Relaxed structures from a DFT study of a Si vacancy near the interface of SiO2 on Si(001) (model 3)

They can include metastable forms and reference structures, such as a clean host or a free molecule. Learned potentials proposed many of the starting structures, and made any amorphous part.

A periodic cell (H6O69Si132, charge -2), relaxed in HSE06:
207
Lattice="10.8886 0 0 0 10.8886 0 0.5359 0.1607 30.0152" pbc="T T T"
O 2.778 8.231 0.205
O 8.276 2.753 0.303
Si 4.377 4.16 0.703
Si 1.628 7.14 0.68
Si 3.896 9.351 0.699
Si 1.258 1.341 0.791
Si 7.214 1.608 0.845
Si 9.121 9.17 0.834
Si 9.387 3.821 0.904
Si 7.42 7.445 0.861
Si 2.79 5.462 1.93
Si 2.785 0.069 2.038
Si 8.289 5.576 2.043
Si 0.058 8.25 2.043
Si 5.529 8.258 2.034
Si 5.643 2.819 2.125
Si 8.268 0.026 2.189
Si 10.88 2.659 2.25
Si 4.186 1.432 3.385
Si 1.436 4.141 3.398
Si 4.154 6.824 3.37
Si 1.404 9.62 3.423
Si 6.937 4.231 3.47
Si 9.677 6.84 3.458
Si 6.811 9.611 3.481
Si 9.574 1.359 3.636
Si 2.813 2.787 4.746
Si 5.495 0.092 4.814
Si 0.115 5.494 4.839
Si 5.518 5.532 4.802
Si 2.751 8.202 4.75
Si 8.244 8.213 4.774
Si 8.249 2.867 4.881
Si 0.089 10.897 4.892
Si 1.449 1.443 6.145
Si 6.875 1.453 6.148
Si 4.148 4.155 6.13
Si 4.131 9.567 6.102
Si 1.378 6.9 6.231
Si 6.89 6.875 6.175
Si 9.593 9.54 6.201
Si 9.604 4.245 6.275
Si 2.803 0.045 7.459
Si 5.518 2.793 7.476
Si 10.97 2.787 7.52
Si 2.8 5.519 7.504
Si 5.543 8.283 7.482
Si 8.197 10.921 7.487
Si 8.274 5.686 7.696
Si 10.797 8.16 7.689
Si 9.633 1.348 8.836
Si 4.175 1.402 8.794
Si 6.93 4.107 8.816
Si 4.236 6.842 8.834
Si 1.465 9.537 8.794
Si 1.396 4.195 8.863
Si 7.055 9.414 8.875
Si 9.195 7.285 9.496
Si 5.583 10.885 10.056
Si 8.29 2.728 10.187
Si 2.824 2.772 10.156
Si 5.616 5.457 10.184
Si 10.869 5.584 10.216
Si 2.834 8.179 10.171
Si 11.018 10.853 10.177
Si 9.664 9.191 11.179
Si 7.244 6.782 11.255
Si 1.553 1.314 11.485
Si 6.906 1.311 11.485
Si 4.279 4.049 11.504
Si 1.544 6.724 11.533
Si 4.263 9.549 11.463
Si 9.712 4.043 11.554
Si 5.75 8.13 12.606
Si 8.287 10.633 12.574
Si 11.1 2.639 12.829
Si 11.001 8.068 12.779
Si 5.599 2.704 12.926
Si 2.97 5.392 12.868
Si 8.324 5.4 12.863
Si 2.908 10.871 12.892
Si 9.636 1.147 13.907
Si 4.408 6.85 14.074
Si 1.487 9.392 14.079
Si 6.943 9.449 14.125
Si 1.595 4.008 14.189
Si 9.687 6.747 14.25
Si 4.232 1.364 14.33
Si 6.998 4.091 14.279
Si 10.915 10.677 15.326
Si 8.422 2.553 15.364
Si 2.904 8.103 15.412
Si 11.123 5.36 15.517
Si 5.805 5.7 15.595
Si 8.275 8.131 15.57
Si 5.647 10.838 15.564
Si 3.067 2.921 15.718
O 1.034 0.816 16.11
Si 10.107 3.59 16.638
Si 7.315 1.103 16.822
Si 4.239 4.59 16.805
Si 1.828 6.519 16.807
Si 4.068 9.572 16.786
Si 9.409 9.695 16.821
Si 0.817 1.991 17.19
O 2.343 2.554 17.205
Si 6.937 7.085 17.216
O 3.033 5.561 17.378
O 8.378 10.861 17.378
H 3.159 10.518 17.493
H 9.596 3.953 17.974
O 6.8 1.99 18.108
O 5.048 3.994 18.098
O 1.101 7.184 18.119
O 9.996 8.941 18.166
Si 5.398 8.501 18.333
O 11.19 1.282 18.558
Si 6.344 3.37 18.81
O 7.578 4.427 18.916
O 9.598 6.393 18.938
Si 10.647 7.639 18.875
Si 8.014 5.995 19.099
O 5.989 9.782 19.217
O 4.761 7.507 19.499
Si 10.92 1.238 20.132
O 5.87 3.042 20.312
O 11.077 8.108 20.373
O 9.336 1.175 20.527
O 4.663 0.75 20.747
O 0.676 2.57 20.75
O 7.755 6.301 20.705
Si 5.656 10.367 20.687
O 0.695 10.754 20.704
O 3.278 2.946 20.983
Si 4.573 7.646 21.099
Si 4.738 2.308 21.179
Si 10.934 9.404 21.319
O 7.039 10.86 21.342
O 1.608 4.93 21.461
O 3.057 7.228 21.48
O 4.924 9.176 21.52
Si 8.597 0.208 21.605
Si 1.822 3.312 21.592
O 9.351 9.668 21.568
O 5.543 6.675 21.943
Si 7.037 6.106 22.144
Si 2.344 6.066 22.343
O 6.979 4.553 22.622
O 5.226 2.511 22.714
O 0.76 9.144 22.739
O 8.747 0.858 23.071
O 1.631 2.774 23.102
O 3.483 5.26 23.159
O 1.352 6.712 23.436
O 7.729 6.944 23.356
Si 6.202 3.483 23.564
H 2.046 3.223 23.841
Si 0.654 8.078 23.94
O 10.017 7.749 24.271
O 7.224 2.546 24.386
Si 8.099 1.194 24.501
O 5.33 4.302 24.658
Si 3.939 5.11 24.688
Si 8.572 7.229 24.709
O 7.177 10.827 24.983
O 1.346 8.675 25.254
O 2.748 4.241 25.371
O 4.109 6.563 25.353
O 9.332 1.478 25.505
O 8.715 5.845 25.551
O 7.931 8.387 25.657
O 5.424 8.848 25.787
H 2.815 10.613 25.919
Si 6.87 9.576 25.976
O 0.752 2.727 26.199
Si 4.533 7.664 26.464
Si 2.108 9.444 26.455
Si 10.145 2.259 26.657
Si 2.027 3.6 26.672
O 9.335 3.631 26.992
Si 8.958 5.213 27.026
O 3.2 8.376 27.045
O 3.114 2.651 27.387
O 5.294 4.168 27.464
O 6.906 10.203 27.475
O 1.606 4.802 27.649
O 5.374 6.847 27.586
O 1.043 9.949 27.564
O 10.176 6.041 27.723
O 5.353 1.465 27.808
O 10.322 1.19 27.86
O 7.588 5.394 27.854
Si 4.562 2.847 28.079
Si 6.009 5.463 28.158
Si 6.133 0.247 28.564
Si 0.552 5.548 28.626
Si 11.013 10.798 28.604
O 9.916 9.805 29.263
O 1.351 6.741 29.358
H 7.676 7.366 29.439
O 5.079 10.205 29.361
O 7.189 0.952 29.549
O 4.399 3.166 29.65
O 10.854 4.477 29.664
O 0.998 0.432 29.841
O 5.752 5.381 29.753
H 2.355 2.49 29.882

A periodic cell (H6O69Si132, charge -2), relaxed in HSE06:
207
Lattice="10.8886 0 0 0 10.8886 0 0.5359 0.1607 30.0152" pbc="T T T"
O 2.873 8.132 0.213
O 8.364 2.644 0.318
Si 4.454 4.083 0.686
Si 1.724 7.042 0.695
Si 3.986 9.255 0.709
Si 1.336 1.241 0.78
Si 7.523 7.326 0.848
Si 9.205 9.056 0.815
Si 7.292 1.508 0.854
Si 9.479 3.706 0.922
Si 2.899 5.37 1.943
Si 8.383 5.463 2.05
Si 0.147 8.15 2.04
Si 5.645 8.154 2.022
Si 2.862 10.861 2.035
Si 5.713 2.729 2.108
Si 8.348 10.782 2.175
Si 0.084 2.531 2.264
Si 4.267 1.336 3.376
Si 1.532 4.034 3.377
Si 4.319 6.711 3.366
Si 1.507 9.507 3.425
Si 7.031 4.105 3.465
Si 9.769 6.739 3.456
Si 6.906 9.497 3.504
Si 9.681 1.164 3.624
Si 2.898 2.688 4.736
Si 2.919 8.105 4.694
Si 8.334 2.669 4.812
Si 0.217 5.38 4.806
Si 5.678 5.428 4.846
Si 8.345 8.097 4.804
Si 5.577 10.883 4.816
Si 0.18 10.715 4.946
Si 1.547 1.317 6.125
Si 4.262 4.043 6.107
Si 9.698 4.024 6.143
Si 1.577 6.79 6.114
Si 4.24 9.467 6.122
Si 6.964 1.322 6.169
Si 7.096 6.736 6.268
Si 9.711 9.313 6.306
Si 0.183 2.684 7.467
Si 5.599 2.708 7.478
Si 2.896 5.408 7.452
Si 5.636 8.139 7.496
Si 2.876 10.845 7.469
Si 8.33 10.816 7.513
Si 8.568 5.415 7.681
Si 0.174 7.86 7.694
Si 4.167 1.407 8.793
Si 9.657 1.364 8.837
Si 6.966 4.088 8.798
Si 1.3 4.285 8.768
Si 4.214 6.812 8.833
Si 1.476 9.495 8.792
Si 6.999 9.457 8.896
Si 10.42 6.03 9.432
Si 2.751 2.845 10.093
Si 8.478 7.956 10.099
Si 5.547 10.933 10.144
Si 8.274 2.745 10.195
Si 5.607 5.464 10.16
Si 2.822 8.191 10.184
Si 11 10.859 10.163
Si 9.641 4.349 11.264
Si 1.255 6.78 11.255
Si 1.458 1.424 11.45
Si 6.834 1.43 11.529
Si 4.171 4.14 11.475
Si 6.939 6.881 11.505
Si 9.553 9.512 11.469
Si 4.151 9.634 11.495
Si 10.971 2.884 12.654
Si 2.753 5.537 12.71
Si 8.272 5.479 12.839
Si 10.931 8.13 12.759
Si 5.53 8.271 12.775
Si 8.176 10.89 12.784
Si 2.792 0.102 12.886
Si 5.487 2.822 12.93
Si 9.57 1.446 13.943
Si 1.498 4.115 14.097
Si 4.168 6.938 14.091
Si 1.375 9.495 14.061
Si 9.612 6.828 14.242
Si 6.837 9.563 14.22
Si 4.143 1.448 14.329
Si 6.908 4.209 14.265
Si 10.812 10.839 15.274
Si 8.313 2.728 15.445
Si 11.055 5.431 15.489
Si 5.678 5.808 15.545
Si 2.755 8.232 15.459
Si 8.203 8.203 15.584
Si 5.524 10.941 15.632
Si 2.964 3.03 15.655
O 0.978 0.871 16.131
Si 10.042 3.704 16.685
Si 7.222 1.196 16.846
Si 4.155 4.669 16.769
Si 1.738 6.593 16.798
Si 9.336 9.798 16.789
Si 3.958 9.657 16.855
Si 0.744 2.072 17.182
O 2.251 2.68 17.153
Si 6.838 7.153 17.188
O 2.965 5.653 17.355
O 8.296 10.947 17.364
H 3.058 10.578 17.603
O 4.963 4.039 18.047
H 9.653 4.106 18.052
O 1.01 7.214 18.123
O 9.98 9.058 18.122
O 6.718 2.042 18.161
Si 5.338 8.556 18.345
O 11.152 1.368 18.565
Si 6.248 3.445 18.802
Si 10.566 7.731 18.846
O 7.49 4.495 18.877
O 9.482 6.516 18.893
Si 7.918 6.063 19.076
O 5.965 9.823 19.223
O 4.767 7.537 19.527
Si 10.87 1.292 20.134
O 5.758 3.161 20.309
O 11.013 8.171 20.345
O 9.286 1.209 20.52
O 4.646 0.799 20.723
O 7.704 6.321 20.697
Si 5.631 10.41 20.69
O 0.653 10.809 20.7
O 0.603 2.623 20.776
O 3.208 2.936 21.044
Si 4.576 7.683 21.126
Si 4.691 2.348 21.187
Si 10.902 9.452 21.312
O 7.008 10.9 21.36
O 1.586 4.967 21.455
O 3.062 7.25 21.492
O 4.899 9.224 21.53
Si 8.567 0.244 21.611
Si 1.755 3.348 21.622
O 9.322 9.706 21.583
O 5.548 6.732 21.998
Si 7.031 6.117 22.156
Si 2.345 6.083 22.342
O 6.965 4.558 22.622
O 5.227 2.511 22.711
O 0.759 9.167 22.71
O 8.739 0.888 23.076
O 1.524 2.844 23.136
O 3.474 5.253 23.149
O 1.362 6.734 23.439
O 7.781 6.914 23.36
Si 6.203 3.478 23.566
H 1.976 3.269 23.869
Si 0.681 8.113 23.924
O 10.049 7.789 24.283
O 7.214 2.538 24.403
Si 8.095 1.186 24.515
O 5.329 4.296 24.655
Si 3.932 5.091 24.677
Si 8.624 7.211 24.711
O 7.186 10.8 24.982
O 1.411 8.717 25.211
O 2.752 4.201 25.354
O 4.101 6.537 25.353
O 9.329 1.449 25.523
O 8.816 5.832 25.553
O 7.953 8.35 25.657
O 5.449 8.806 25.791
Si 6.894 9.539 25.97
H 2.902 10.604 25.957
O 0.791 2.649 26.206
Si 2.166 9.435 26.448
Si 4.555 7.622 26.466
Si 10.175 2.209 26.666
Si 2.067 3.531 26.661
O 9.391 3.597 26.996
Si 9.023 5.181 27.027
O 3.226 8.341 27.049
O 3.178 2.59 27.35
O 5.358 4.1 27.448
O 1.082 9.921 27.543
O 6.955 10.148 27.472
O 5.396 6.784 27.575
O 1.654 4.723 27.651
O 5.405 1.397 27.817
O 7.633 5.365 27.818
O 10.234 5.981 27.77
O 10.346 1.136 27.871
Si 4.617 2.785 28.062
Si 6.057 5.407 28.136
Si 6.189 0.181 28.571
Si 0.618 5.462 28.649
Si 11.049 10.74 28.599
O 9.974 9.718 29.249
O 1.44 6.638 29.38
H 7.769 7.246 29.43
O 5.148 10.128 29.371
O 7.255 0.875 29.55
O 4.442 3.111 29.629
O 10.938 4.373 29.68
O 5.821 5.309 29.735
O 1.037 0.353 29.843
H 2.434 2.38 29.863

A periodic cell (H6O69Si132, charge -3, net moment 1 μB), relaxed in HSE06:
207
Lattice="10.8886 0 0 0 10.8886 0 0.5359 0.1607 30.0152" pbc="T T T"
O 2.802 8.148 0.192
O 8.305 2.675 0.297
Si 4.401 4.095 0.699
Si 1.656 7.06 0.694
Si 3.916 9.264 0.711
Si 1.29 1.236 0.817
Si 9.147 9.081 0.832
Si 7.242 1.533 0.851
Si 9.43 3.715 0.926
Si 7.458 7.352 0.86
Si 2.818 5.374 1.925
Si 8.342 5.487 2.043
Si 5.557 8.165 2.024
Si 5.66 2.737 2.116
Si 0.087 8.168 2.052
Si 2.796 10.844 2.079
Si 8.286 10.817 2.18
Si 10.904 2.518 2.282
Si 4.209 1.344 3.389
Si 1.472 4.033 3.377
Si 4.181 6.739 3.361
Si 6.987 4.13 3.45
Si 9.716 6.757 3.47
Si 1.432 9.495 3.481
Si 6.821 9.533 3.473
Si 9.623 1.16 3.667
Si 2.834 2.683 4.753
Si 8.298 2.716 4.822
Si 0.211 5.42 4.811
Si 5.558 5.439 4.768
Si 2.759 8.047 4.792
Si 8.268 8.159 4.759
Si 5.504 10.895 4.83
Si 10.974 10.677 5.014
Si 6.897 1.387 6.143
Si 4.202 4.068 6.101
Si 9.667 4.103 6.137
Si 6.939 6.786 6.119
Si 4.12 9.484 6.115
Si 1.477 1.308 6.152
Si 1.322 6.854 6.311
Si 9.602 9.256 6.386
Si 2.851 5.46 7.419
Si 5.569 8.187 7.446
Si 0.141 2.728 7.473
Si 5.587 2.776 7.482
Si 8.497 5.652 7.494
Si 2.751 10.788 7.528
Si 8.275 10.888 7.452
Si 10.24 7.475 8.142
Si 4.179 1.368 8.75
Si 7.04 4.199 8.731
Si 1.254 9.32 8.705
Si 9.657 1.359 8.82
Si 1.513 4.114 8.802
Si 4.206 6.827 8.806
Si 6.909 9.571 8.824
Si 11.021 5.659 9.896
Si 8.476 8.166 9.866
Si 5.545 0.085 10.13
Si 2.888 2.752 10.129
Si 8.321 2.799 10.135
Si 5.649 5.495 10.115
Si 2.813 8.232 10.116
Si 11.059 10.868 10.128
Si 9.753 4.232 11.368
Si 1.514 6.779 11.436
Si 7.079 6.903 11.361
Si 9.615 9.522 11.407
Si 1.526 1.383 11.458
Si 6.906 1.446 11.489
Si 4.283 4.123 11.468
Si 4.191 9.612 11.463
Si 11.072 2.801 12.732
Si 10.977 8.126 12.738
Si 5.645 8.253 12.691
Si 8.246 10.878 12.747
Si 2.938 5.488 12.815
Si 8.36 5.509 12.792
Si 2.861 0.068 12.888
Si 5.582 2.808 12.925
Si 9.64 1.382 13.967
Si 1.585 4.092 14.14
Si 4.33 6.937 14.1
Si 1.437 9.472 14.057
Si 7.006 4.214 14.234
Si 9.678 6.831 14.238
Si 6.898 9.558 14.176
Si 4.213 1.442 14.319
Si 10.886 10.794 15.302
Si 8.395 2.719 15.429
Si 2.845 8.206 15.428
Si 11.122 5.432 15.491
Si 5.786 5.789 15.565
Si 8.257 8.208 15.569
Si 5.597 10.93 15.607
Si 3.042 3.004 15.686
O 1.044 0.854 16.141
Si 10.118 3.694 16.68
Si 7.288 1.193 16.829
Si 4.228 4.664 16.771
Si 1.811 6.592 16.79
Si 4.027 9.646 16.825
Si 9.393 9.784 16.799
Si 0.813 2.057 17.187
O 2.331 2.641 17.188
Si 6.918 7.146 17.202
O 3.033 5.647 17.354
O 8.361 10.948 17.365
H 3.129 10.559 17.586
H 9.712 4.086 18.046
O 6.775 2.04 18.145
O 5.03 4.054 18.068
O 1.077 7.227 18.114
O 10.001 9.03 18.145
Si 5.387 8.541 18.328
O 11.19 1.355 18.565
Si 6.314 3.437 18.803
O 7.558 4.483 18.899
O 9.562 6.482 18.926
Si 10.627 7.713 18.851
Si 7.987 6.053 19.089
O 5.997 9.814 19.216
O 4.784 7.537 19.511
Si 10.902 1.288 20.132
O 5.819 3.132 20.307
O 11.071 8.164 20.352
O 9.317 1.213 20.526
O 4.663 0.791 20.714
O 7.748 6.318 20.709
Si 5.652 10.404 20.677
O 0.68 10.807 20.709
O 0.638 2.62 20.769
O 3.246 2.949 21.006
Si 4.593 7.679 21.109
Si 4.722 2.343 21.169
Si 10.924 9.447 21.31
O 7.028 10.903 21.346
O 1.611 4.966 21.443
O 3.079 7.253 21.487
O 4.922 9.218 21.519
Si 8.587 0.239 21.602
Si 1.796 3.348 21.604
O 9.338 9.698 21.553
O 5.562 6.72 21.973
Si 7.047 6.117 22.154
Si 2.356 6.088 22.336
O 6.974 4.561 22.628
O 5.23 2.514 22.701
O 0.749 9.173 22.726
O 8.745 0.864 23.076
O 1.584 2.833 23.116
O 3.478 5.262 23.154
O 1.354 6.735 23.417
O 7.772 6.928 23.364
Si 6.203 3.478 23.563
H 2.01 3.27 23.858
Si 0.672 8.105 23.928
O 10.042 7.774 24.292
O 7.216 2.531 24.387
Si 8.09 1.175 24.51
O 5.322 4.289 24.652
Si 3.926 5.089 24.686
Si 8.608 7.215 24.723
O 7.172 10.799 24.98
O 1.407 8.699 25.215
O 2.737 4.205 25.353
O 4.091 6.535 25.358
O 9.323 1.441 25.514
O 8.778 5.83 25.555
O 7.943 8.362 25.664
O 5.433 8.802 25.779
Si 6.872 9.543 25.978
H 2.863 10.608 25.969
O 0.762 2.666 26.193
Si 4.539 7.626 26.471
Si 2.138 9.431 26.461
Si 10.154 2.21 26.665
Si 2.036 3.544 26.663
O 9.352 3.589 26.982
Si 8.984 5.173 27.031
O 3.212 8.347 27.051
O 3.137 2.596 27.352
O 5.307 4.115 27.443
O 1.035 9.904 27.537
O 6.906 10.155 27.476
O 1.616 4.739 27.643
O 5.38 6.795 27.579
O 5.367 1.409 27.803
O 7.593 5.351 27.815
O 10.192 5.974 27.765
O 10.329 1.138 27.863
Si 4.578 2.793 28.066
Si 6.02 5.408 28.148
Si 6.137 0.193 28.579
Si 11.022 10.74 28.607
Si 0.575 5.465 28.655
O 9.933 9.74 29.258
O 1.375 6.662 29.366
H 7.714 7.277 29.436
O 5.081 10.154 29.371
O 7.209 0.89 29.544
O 4.409 3.117 29.628
O 10.905 4.367 29.678
O 5.781 5.311 29.739
O 1.039 0.361 29.817
H 2.417 2.39 29.93

A periodic cell (H6O69Si132, charge -3, net moment 1 μB), relaxed in HSE06:
207
Lattice="10.8886 0 0 0 10.8886 0 0.5359 0.1607 30.0152" pbc="T T T"
O 2.833 8.214 0.193
O 8.333 2.739 0.292
Si 4.459 4.148 0.713
Si 1.698 7.114 0.692
Si 3.952 9.329 0.7
Si 1.322 1.327 0.788
Si 7.277 1.597 0.859
Si 9.442 3.803 0.909
Si 7.497 7.428 0.868
Si 9.186 9.157 0.857
Si 2.886 5.444 1.939
Si 2.848 0.053 2.035
Si 0.123 8.215 2.048
Si 5.6 8.243 2.02
Si 8.356 5.553 2.056
Si 8.332 0.02 2.203
Si 0.052 2.634 2.243
Si 5.723 2.815 2.151
Si 4.252 1.415 3.387
Si 1.519 4.106 3.374
Si 4.296 6.787 3.378
Si 1.478 9.586 3.411
Si 7.026 4.214 3.516
Si 9.742 6.813 3.473
Si 6.864 9.603 3.475
Si 9.637 1.357 3.654
Si 2.868 8.167 4.695
Si 5.558 0.087 4.83
Si 2.894 2.769 4.753
Si 0.189 5.425 4.809
Si 8.269 8.187 4.762
Si 8.364 2.884 4.945
Si 5.681 5.556 4.888
Si 0.153 10.863 4.872
Si 1.526 1.386 6.123
Si 4.266 4.128 6.128
Si 1.506 6.85 6.114
Si 4.181 9.543 6.094
Si 6.942 1.454 6.171
Si 9.662 9.477 6.155
Si 7.138 6.822 6.327
Si 9.692 4.3 6.361
Si 5.568 8.191 7.424
Si 0.149 2.727 7.464
Si 5.649 2.843 7.538
Si 2.85 5.455 7.46
Si 10.806 7.921 7.511
Si 2.812 10.859 7.471
Si 8.282 10.886 7.463
Si 8.969 6.104 8.1
Si 7.142 4.29 8.74
Si 1.366 9.413 8.713
Si 4.214 1.39 8.752
Si 9.644 1.363 8.819
Si 1.486 4.076 8.827
Si 4.224 6.813 8.811
Si 6.895 9.531 8.818
Si 8.271 7.922 9.846
Si 10.8 5.441 9.898
Si 2.854 2.694 10.137
Si 8.249 2.741 10.15
Si 5.599 5.408 10.129
Si 2.769 8.142 10.118
Si 10.976 10.803 10.117
Si 5.513 10.918 10.126
Si 9.537 9.341 11.307
Si 1.364 6.679 11.35
Si 6.937 6.811 11.449
Si 1.479 1.299 11.45
Si 6.862 1.371 11.497
Si 4.22 4.061 11.481
Si 9.683 4.07 11.461
Si 4.136 9.55 11.456
Si 10.909 8.037 12.716
Si 5.537 8.184 12.739
Si 8.195 10.744 12.687
Si 11.023 2.667 12.784
Si 2.827 5.424 12.772
Si 8.291 5.421 12.82
Si 5.532 2.743 12.927
Si 2.811 10.885 12.888
Si 9.572 1.237 13.959
Si 1.376 9.387 14.04
Si 1.528 4.018 14.141
Si 4.219 6.847 14.106
Si 9.619 6.756 14.241
Si 6.844 9.487 14.174
Si 4.165 1.376 14.316
Si 6.94 4.136 14.258
Si 10.833 10.696 15.313
Si 8.339 2.617 15.408
Si 2.77 8.131 15.438
Si 11.063 5.357 15.496
Si 5.718 5.728 15.569
Si 8.203 8.142 15.567
Si 5.551 10.868 15.607
Si 3.004 2.946 15.677
O 0.99 0.775 16.131
Si 10.057 3.605 16.659
Si 7.239 1.124 16.839
Si 4.178 4.599 16.785
Si 1.751 6.518 16.805
Si 3.972 9.582 16.814
Si 9.337 9.709 16.81
Si 0.769 1.988 17.168
O 2.284 2.571 17.168
Si 6.862 7.095 17.2
O 2.973 5.572 17.367
O 8.311 10.878 17.376
H 3.079 10.507 17.567
H 9.625 3.979 18.022
O 6.739 1.989 18.15
O 4.98 3.989 18.081
O 1.029 7.161 18.131
O 9.944 8.96 18.157
Si 5.341 8.505 18.331
O 11.168 1.312 18.565
Si 6.276 3.385 18.808
O 7.512 4.44 18.899
O 9.522 6.413 18.925
Si 10.58 7.65 18.865
Si 7.941 6.01 19.084
O 5.944 9.786 19.213
O 4.747 7.502 19.518
Si 10.891 1.245 20.132
O 5.802 3.09 20.32
O 11.021 8.112 20.363
O 9.306 1.171 20.519
O 7.709 6.302 20.699
Si 5.632 10.369 20.686
O 0.668 10.756 20.693
O 4.65 0.76 20.754
O 0.635 2.568 20.784
O 3.236 2.92 21.04
Si 4.561 7.649 21.115
Si 4.711 2.314 21.2
Si 10.912 9.406 21.313
O 7.021 10.852 21.34
O 1.59 4.929 21.47
O 3.045 7.226 21.492
O 4.902 9.184 21.528
Si 8.576 0.211 21.607
Si 1.779 3.31 21.626
O 9.336 9.674 21.592
O 5.531 6.691 21.979
Si 7.024 6.107 22.151
Si 2.336 6.059 22.351
O 6.974 4.551 22.623
O 5.232 2.502 22.726
O 0.772 9.14 22.714
O 8.732 0.877 23.064
O 1.566 2.803 23.142
O 3.476 5.253 23.162
O 1.343 6.706 23.442
O 7.746 6.933 23.355
Si 6.208 3.479 23.572
H 2.001 3.245 23.876
Si 0.667 8.089 23.929
O 10.024 7.785 24.259
O 7.23 2.548 24.401
Si 8.113 1.199 24.51
O 5.338 4.305 24.657
Si 3.945 5.109 24.69
Si 8.595 7.228 24.704
O 7.203 10.822 24.989
O 1.38 8.687 25.227
O 4.125 6.564 25.346
O 2.765 4.229 25.372
O 9.36 1.484 25.493
O 8.777 5.844 25.535
O 7.945 8.374 25.657
O 5.446 8.848 25.797
H 2.856 10.605 25.918
Si 6.895 9.571 25.987
O 0.797 2.701 26.215
Si 2.136 9.441 26.446
Si 4.557 7.655 26.467
Si 10.179 2.25 26.659
Si 2.07 3.58 26.687
O 9.379 3.63 26.977
Si 9.014 5.215 27.017
O 3.217 8.363 27.037
O 3.174 2.643 27.386
O 5.351 4.157 27.454
O 1.056 9.942 27.535
O 6.955 10.194 27.48
O 5.403 6.831 27.576
O 1.655 4.787 27.654
O 10.237 6.035 27.711
O 5.41 1.452 27.799
O 7.636 5.407 27.824
O 10.338 1.172 27.853
Si 4.625 2.836 28.083
Si 6.06 5.455 28.152
Si 6.183 0.239 28.577
Si 0.604 5.537 28.634
Si 11.053 10.791 28.602
O 9.973 9.8 29.279
O 1.414 6.719 29.361
H 7.77 7.354 29.44
O 5.124 10.191 29.353
O 7.234 0.947 29.557
O 10.891 4.46 29.65
O 4.481 3.152 29.651
O 5.826 5.366 29.744
O 1.084 0.439 29.792
H 2.43 2.492 29.901
